Relaxed surfaces of La3Fe5O12 (Ia-3d)

Miller indices refer to the conventional cell with roughly a = 12.9 Å. A slab's termination, or an adsorbate's site, needn't be the most stable one. Unless it was free, the lattice is the bulk crystal's, which may come from another functional.

A (110) slab (20 Fe, 12 La and 48 O atoms, net moment 24 μB), relaxed in r2SCAN+U with the first 32 atoms held:
80
Lattice="11.0613 0 0 -3.6871 10.4287 0 0 0 24.6716" pbc="T T F"
O 9.816 0.087 9.468
O 3.089 10.342 9.468
La 8.296 1.955 9.956
Fe 0.922 3.259 9.956
O -0.897 3.751 10.018
O 2.741 6.677 10.018
Fe 0.922 7.17 9.956
La 4.609 8.473 9.956
O 4.285 1.357 10.201
O -2.442 9.071 10.201
O 1.245 1.444 10.351
O 0.598 8.985 10.351
O 7.523 4.088 10.902
O 5.382 6.341 10.902
Fe 0 0 11.085
Fe 5.531 0 11.085
Fe -1.844 5.214 11.085
Fe 3.687 5.214 11.085
O 1.992 4.088 11.268
O -0.149 6.341 11.268
O 6.776 1.444 11.819
O 6.129 8.985 11.819
O 9.816 1.357 11.969
O 3.089 9.071 11.969
La 2.765 1.955 12.214
Fe 6.452 3.259 12.214
O 4.634 3.751 12.152
O 8.271 6.677 12.152
Fe 6.452 7.17 12.214
La -0.922 8.473 12.214
O 4.285 0.087 12.703
O -2.442 10.342 12.703
Fe 7.803 2.393 6.915
O 8.294 4.163 6.914
O 0.372 0.424 7.031
O 8.179 0.506 7.043
O 4.923 5.931 7.278
O 2.456 8.409 7.421
O 0.882 10.335 7.377
O 3.497 2.622 7.541
O -1.143 8.679 7.639
Fe 6.292 10.05 7.647
Fe 2.79 10.266 7.645
Fe 0.651 8.576 7.67
La -0.877 4.893 7.824
La 2.976 5.253 7.755
O 0.617 6.769 8.087
La 2.287 0.755 8.172
O 1.083 3.745 8.178
O 6.624 8.173 8.222
O 6.529 2.642 8.349
La 6.5 5.283 8.611
Fe -2.6 8.026 8.743
Fe 4.714 2.588 8.904
O 8.747 6.192 9.207
O 4.346 4.361 9.471
O -1.185 4.361 12.699
O 3.216 6.192 12.963
Fe -0.817 2.589 13.266
Fe 2.931 8.026 13.427
La 0.969 5.284 13.558
O 0.997 2.641 13.821
O 1.094 8.173 13.949
La 7.819 0.754 13.998
O 6.613 3.748 13.991
O 6.148 6.769 14.083
La 4.654 4.894 14.346
La 8.506 5.255 14.415
Fe 6.183 8.577 14.499
O 4.389 8.68 14.53
Fe 0.763 10.05 14.523
Fe -2.74 10.267 14.525
O 9.027 2.623 14.629
O 7.988 8.409 14.748
O 6.414 10.336 14.794
O -0.607 5.935 14.889
O 5.905 0.425 15.138
O 2.65 0.507 15.127
Fe 2.272 2.394 15.255
O 2.762 4.164 15.256
